Relaxed surfaces of AlCoFe6 (R-3m)

Miller indices refer to the conventional cell with roughly a = 8.1 Å, c = 5.0 Å. A slab's termination, or an adsorbate's site, needn't be the most stable one. Unless it was free, the lattice is the bulk crystal's, which may come from another functional.

A (11-20) slab (3 Al, 3 Co and 18 Fe atoms, net moment 52.9 μB), relaxed in r2SCAN with the first 8 atoms held:
24
Lattice="4.9359 0 0 1.6453 4.694 0 0 0 24.3028" pbc="T T F"
Fe 1.645 1.173 11.135
Fe 4.113 1.173 11.135
Fe 2.468 3.52 11.135
Fe 4.936 3.52 11.135
Fe 0 0 13.168
Fe 2.468 0 13.168
Co 0.823 2.347 13.168
Al 3.291 2.347 13.168
Fe 4.111 1.245 6.994
Fe 2.47 3.449 6.994
Fe 1.637 1.111 7.169
Fe 4.944 3.583 7.169
Al 0 0 9.056
Co 2.468 0 9.122
Fe 0.823 2.347 9.111
Fe 3.291 2.347 9.086
Fe 1.655 1.18 15.171
Fe 4.127 1.164 15.241
Fe 2.455 3.53 15.241
Fe 4.927 3.514 15.171
Co 2.468 0 17.088
Fe 0.823 2.347 17.11
Fe 3.291 2.347 17.233
Al 0 0 17.46

A (10-11) slab (3 Al, 3 Co and 18 Fe atoms, net moment 52.7 μB), relaxed in r2SCAN with the first 8 atoms held:
24
Lattice="4.974 0 0 -1.6706 4.685 0 0 0 24.2442" pbc="T T F"
Co 0.854 1.212 11.112
Fe 3.341 1.212 11.112
Fe 0.019 3.554 11.112
Fe 2.506 3.554 11.112
Al 0.038 0.054 13.133
Fe 2.525 0.054 13.133
Fe -0.797 2.396 13.133
Fe 1.69 2.396 13.133
Fe 0.797 1.13 7.003
Fe 3.279 1.245 7.128
Fe 0.072 3.507 7.128
Co 2.537 3.598 7.123
Fe 0.024 0.034 9.081
Fe 2.512 0.031 9.087
Fe -0.814 2.376 9.087
Al 1.663 2.358 9.068
Fe 3.363 1.236 15.134
Fe 0.035 3.582 15.134
Fe 0.879 1.247 15.209
Co 2.511 3.562 15.168
Fe 2.501 0.096 17.084
Fe -0.749 2.388 17.084
Fe 0.008 0.012 17.155
Al 1.745 2.475 17.366

A (02-21) slab (4 Al, 4 Co and 24 Fe atoms, net moment 72.2 μB), relaxed in r2SCAN with the first 16 atoms held:
32
Lattice="5.7325 0 0 -0.0329 5.7324 0 0 0 24.1715" pbc="T T F"
Fe 1.4 1.408 9.936
Fe 4.266 1.408 9.936
Fe 1.384 4.274 9.936
Co 4.25 4.274 9.936
Fe 2.817 2.833 11.369
Fe 5.683 2.833 11.369
Fe 2.8 5.699 11.369
Al 5.667 5.699 11.369
Co 1.384 1.392 12.802
Fe 4.25 1.392 12.802
Fe 1.367 4.258 12.802
Fe 4.233 4.258 12.802
Al 2.8 2.817 14.235
Fe 5.667 2.817 14.235
Fe 2.784 5.683 14.235
Fe 5.65 5.683 14.235
Fe 4.431 1.319 7.031
Fe 1.294 4.439 7.031
Fe 4.406 4.431 7.013
Co 1.226 1.233 7.147
Al 2.851 2.867 8.392
Fe 5.691 2.868 8.473
Fe 2.835 5.707 8.473
Fe 5.666 5.698 8.592
Fe 1.37 1.378 15.734
Fe 4.236 1.37 15.706
Fe 1.346 4.244 15.706
Co 4.229 4.253 15.712
Fe 2.809 2.825 16.979
Fe 5.634 2.793 17.038
Fe 2.761 5.65 17.038
Al 5.614 5.646 17.144

A (10-10) slab (5 Al, 5 Co and 30 Fe atoms, net moment 89 μB), relaxed in r2SCAN with the first 16 atoms held:
40
Lattice="4.9359 0 0 0 8.1302 0 0 0 24.7014" pbc="T T F"
Al 0 0 10.59
Co 2.468 0 10.59
Fe 0 4.065 10.59
Fe 2.468 4.065 10.59
Fe 0.823 2.033 11.764
Fe 3.291 2.033 11.764
Fe 0.823 6.098 11.764
Fe 3.291 6.098 11.764
Fe 1.645 0 12.937
Fe 4.113 0 12.937
Al 1.645 4.065 12.937
Co 4.113 4.065 12.937
Fe 0 2.033 14.111
Fe 2.468 2.033 14.111
Fe 0 6.098 14.111
Fe 2.468 6.098 14.111
Fe 2.327 1.86 7.153
Fe 4.813 2.098 7.174
Fe 4.813 6.033 7.174
Fe 2.327 6.27 7.153
Fe 0.866 0 8.143
Al 3.246 4.065 8.079
Fe 3.331 0 8.301
Co 0.796 4.065 8.262
Fe 1.623 2.023 9.428
Fe 4.085 2.066 9.418
Fe 1.623 6.107 9.428
Fe 4.085 6.064 9.418
Fe 3.308 4.065 15.202
Co 0.823 0 15.27
Al 3.291 0 15.313
Fe 0.845 4.065 15.319
Fe 1.628 2.005 16.503
Fe 4.07 2.098 16.518
Fe 4.07 6.032 16.518
Fe 1.628 6.125 16.503
Co 2.719 4.065 17.395
Fe 0.059 0 17.462
Fe 2.539 0 17.708
Al 0.262 4.065 17.763

A (21-31) slab (5 Al, 5 Co and 30 Fe atoms, net moment 88.9 μB), relaxed in r2SCAN with the first 16 atoms held:
40
Lattice="4.974 0 0 0.038 8.0835 0 0 0 24.681" pbc="T T F"
Fe 0.854 4.026 10.584
Al 3.341 4.026 10.584
Fe 0.873 8.068 10.584
Fe 3.36 8.068 10.584
Fe 0.019 1.997 11.755
Fe 2.506 1.997 11.755
Fe 0.038 6.039 11.755
Co 2.525 6.039 11.755
Fe 1.69 4.011 12.926
Fe 4.177 4.011 12.926
Al 1.709 8.052 12.926
Fe 4.196 8.052 12.926
Co 0.854 1.982 14.097
Fe 3.341 1.982 14.097
Fe 0.873 6.024 14.097
Fe 3.36 6.024 14.097
Fe 1.024 2.158 7.099
Fe 3.499 6.027 7.132
Fe 3.478 2.021 7.181
Co 1.016 5.992 7.327
Al 4.936 0.046 8.053
Fe 2.454 4.04 8.181
Fe 2.484 8.065 8.214
Fe 4.948 4.015 8.265
Fe 1.678 2.009 9.412
Co 4.172 1.981 9.421
Fe 4.226 6.078 9.393
Fe 1.744 6.046 9.472
Fe 0.053 8.052 15.224
Al 0.034 3.956 15.282
Fe 2.523 4.008 15.263
Fe 2.525 8.043 15.283
Co 4.246 6.038 16.425
Fe 1.706 1.996 16.46
Fe 1.709 6.009 16.481
Fe 4.206 1.898 16.562
Fe 0.691 0.014 17.491
Fe 3.338 4.059 17.452
Fe 0.854 3.977 17.664
Al 3.228 7.875 17.663

A (12-32) slab (6 Al, 6 Co and 36 Fe atoms, net moment 107.2 μB), relaxed in r2SCAN with the first 16 atoms held:
48
Lattice="5.7325 0 0 -2.8333 9.0794 0 0 0 24.0927" pbc="T T F"
Fe 0.033 1.799 10.689
Al 2.899 1.799 10.689
Co -1.384 6.339 10.689
Fe 1.483 6.339 10.689
Fe 0.049 4.519 11.594
Fe 2.916 4.519 11.594
Fe -1.367 9.058 11.594
Fe 1.499 9.058 11.594
Co 1.483 2.699 12.499
Fe 4.349 2.699 12.499
Fe 0.066 7.238 12.499
Al 2.932 7.238 12.499
Fe 0.049 0.879 13.404
Fe 2.916 0.879 13.404
Fe -1.367 5.418 13.404
Fe 1.499 5.418 13.404
Al -0.036 0.125 7.064
Fe 4.192 4.637 7.065
Fe 2.875 0.077 7.177
Co 1.584 4.581 7.209
Fe 1.489 7.238 7.884
Fe -1.432 7.287 7.877
Fe 2.923 2.73 8.009
Fe 0.017 2.802 7.951
Fe 1.437 0.91 8.864
Co 4.331 0.911 8.869
Al 0 5.473 8.876
Fe 2.909 5.459 8.899
Fe 1.458 3.621 9.78
Fe 4.347 3.62 9.781
Fe 0.047 8.15 9.765
Fe 2.917 8.144 9.783
Al 0.083 3.59 14.321
Fe 2.925 3.596 14.295
Fe -1.336 8.165 14.342
Co 1.498 8.166 14.334
Fe 2.936 6.337 15.135
Fe 4.337 1.765 15.237
Fe 0.09 6.315 15.204
Fe 1.511 1.755 15.268
Co 4.298 4.529 16.105
Fe 1.572 4.56 16.166
Fe -2.784 8.983 16.155
Al 0.112 8.997 16.327
Fe 2.956 2.693 16.94
Fe 0.041 2.757 16.868
Fe -1.407 6.959 16.945
Fe 1.612 7.016 16.985

A (01-12) slab (5 Al, 5 Co and 30 Fe atoms, net moment 88.8 μB), relaxed in r2SCAN with the first 16 atoms held:
40
Lattice="4.974 0 0 0 8.1302 0 0 0 24.6205" pbc="T T F"
Fe 1.671 0 10.564
Co 4.158 0 10.564
Al 1.671 4.065 10.564
Fe 4.158 4.065 10.564
Fe 0.019 2.033 11.728
Fe 2.506 2.033 11.728
Fe 0.019 6.098 11.728
Fe 2.506 6.098 11.728
Fe 0.854 0 12.893
Al 3.341 0 12.893
Co 0.854 4.065 12.893
Fe 3.341 4.065 12.893
Fe 1.69 2.033 14.057
Fe 4.177 2.033 14.057
Fe 1.69 6.098 14.057
Fe 4.177 6.098 14.057
Fe 3.982 2.14 7.135
Fe 3.982 5.991 7.135
Fe 1.517 2.126 7.174
Fe 1.517 6.004 7.174
Al 0.039 0 8.104
Fe 2.532 0 8.169
Co 2.515 4.065 8.207
Fe 0.011 4.065 8.254
Fe 0.824 2.012 9.401
Fe 3.313 2.019 9.408
Fe 0.824 6.118 9.401
Fe 3.313 6.111 9.408
Fe 0.045 0 15.179
Co 2.536 0 15.208
Al 0.066 4.065 15.222
Fe 2.535 4.065 15.232
Fe 0.836 1.968 16.438
Fe 3.355 2.041 16.41
Fe 3.355 6.089 16.41
Fe 0.836 6.163 16.438
Fe 1.741 4.065 17.434
Fe 4.461 0 17.457
Co 4.217 4.065 17.486
Al 1.978 0 17.565

A (13-41) slab (6 Al, 6 Co and 36 Fe atoms, net moment 106.9 μB), relaxed in r2SCAN with the first 16 atoms held:
48
Lattice="5.7325 0 0 2.8004 9.048 0 0 0 24.1272" pbc="T T F"
Fe 2.85 0.892 10.702
Fe 5.716 0.892 10.702
Co 4.25 5.416 10.702
Fe 7.116 5.416 10.702
Fe 1.4 2.698 11.61
Fe 4.266 2.698 11.61
Fe 2.8 7.222 11.61
Al 5.667 7.222 11.61
Fe 2.817 4.503 12.518
Fe 5.683 4.503 12.518
Fe 4.217 9.027 12.518
Co 7.083 9.027 12.518
Fe 2.833 1.784 13.426
Al 5.7 1.784 13.426
Fe 4.233 6.308 13.426
Fe 7.1 6.308 13.426
Fe 4.343 7.036 7.14
Fe 2.826 2.698 7.219
Fe 5.735 2.67 7.17
Co 7.003 7.001 7.229
Al 2.807 9.037 7.766
Fe 4.316 4.554 7.891
Fe 7.091 4.597 7.892
Fe 5.636 9.025 7.948
Co 1.401 1.777 8.866
Fe 4.294 1.787 8.867
Fe 2.839 6.319 8.899
Fe 5.663 6.325 8.979
Al 2.838 3.629 9.755
Fe 5.699 3.622 9.79
Fe 4.221 8.166 9.766
Fe 7.112 8.162 9.754
Co 1.392 3.591 14.319
Fe 4.237 3.593 14.333
Fe 2.78 8.113 14.344
Fe 5.658 8.112 14.316
Fe 5.681 5.401 15.212
Fe 1.418 0.889 15.251
Fe 4.26 0.885 15.283
Al 2.777 5.406 15.258
Fe 5.703 2.71 16.102
Co 4.277 7.208 16.115
Fe 2.802 2.729 16.161
Fe 7.023 7.168 16.214
Fe 2.789 9.002 16.935
Fe 4.358 4.593 17.003
Fe 6.984 4.545 17.058
Al 5.603 9.043 17.072

A (32-51) slab (7 Al, 7 Co and 42 Fe atoms, net moment 124.3 μB), relaxed in r2SCAN with the first 20 atoms held:
56
Lattice="4.974 0 0 -1.5947 12.3342 0 0 0 24.8863" pbc="T T F"
Fe 0.854 4.398 10.908
Al 3.341 4.398 10.908
Fe 0.057 10.565 10.908
Fe 2.544 10.565 10.908
Fe 0.835 0.43 11.676
Fe 3.322 0.43 11.676
Fe 0.038 6.597 11.676
Co 2.525 6.597 11.676
Fe 0.019 2.628 12.443
Fe 2.506 2.628 12.443
Fe -0.778 8.796 12.443
Al 1.709 8.796 12.443
Fe 1.69 4.827 13.211
Fe 4.177 4.827 13.211
Co 0.892 10.994 13.211
Fe 3.379 10.994 13.211
Al 1.671 0.859 13.978
Fe 4.158 0.859 13.978
Fe 0.873 7.026 13.978
Fe 3.36 7.026 13.978
Fe 2.56 11.853 7.042
Fe 0.07 11.838 7.257
Fe 0.9 1.779 7.797
Al 0.208 8.045 7.774
Fe 3.385 1.682 7.919
Fe 2.71 7.843 7.956
Fe 2.467 3.962 8.511
Co -0.812 10.084 8.633
Fe 1.721 10.091 8.577
Fe -0.013 3.93 8.682
Fe 4.153 6.205 9.257
Fe 1.67 6.158 9.38
Al -1.579 12.329 9.365
Fe 0.907 12.304 9.391
Fe 1.678 2.201 10.122
Co 4.165 2.188 10.146
Fe 0.886 8.354 10.141
Fe 3.361 8.353 10.193
Co 0.836 3.086 14.73
Fe 3.333 3.051 14.737
Fe 0.063 9.247 14.723
Fe 2.547 9.227 14.786
Fe 1.666 11.446 15.441
Fe 2.594 5.25 15.523
Fe -0.821 11.405 15.525
Al 0.101 5.298 15.683
Co -0.8 7.55 16.148
Fe 0.053 1.305 16.258
Fe 1.705 7.474 16.264
Fe 2.551 1.307 16.35
Fe 1.538 3.481 16.93
Fe 3.998 3.382 17.017
Fe 0.862 9.725 16.97
Al 3.357 9.574 17.278
Co 2.379 11.836 17.551
Fe -0.125 11.849 17.735
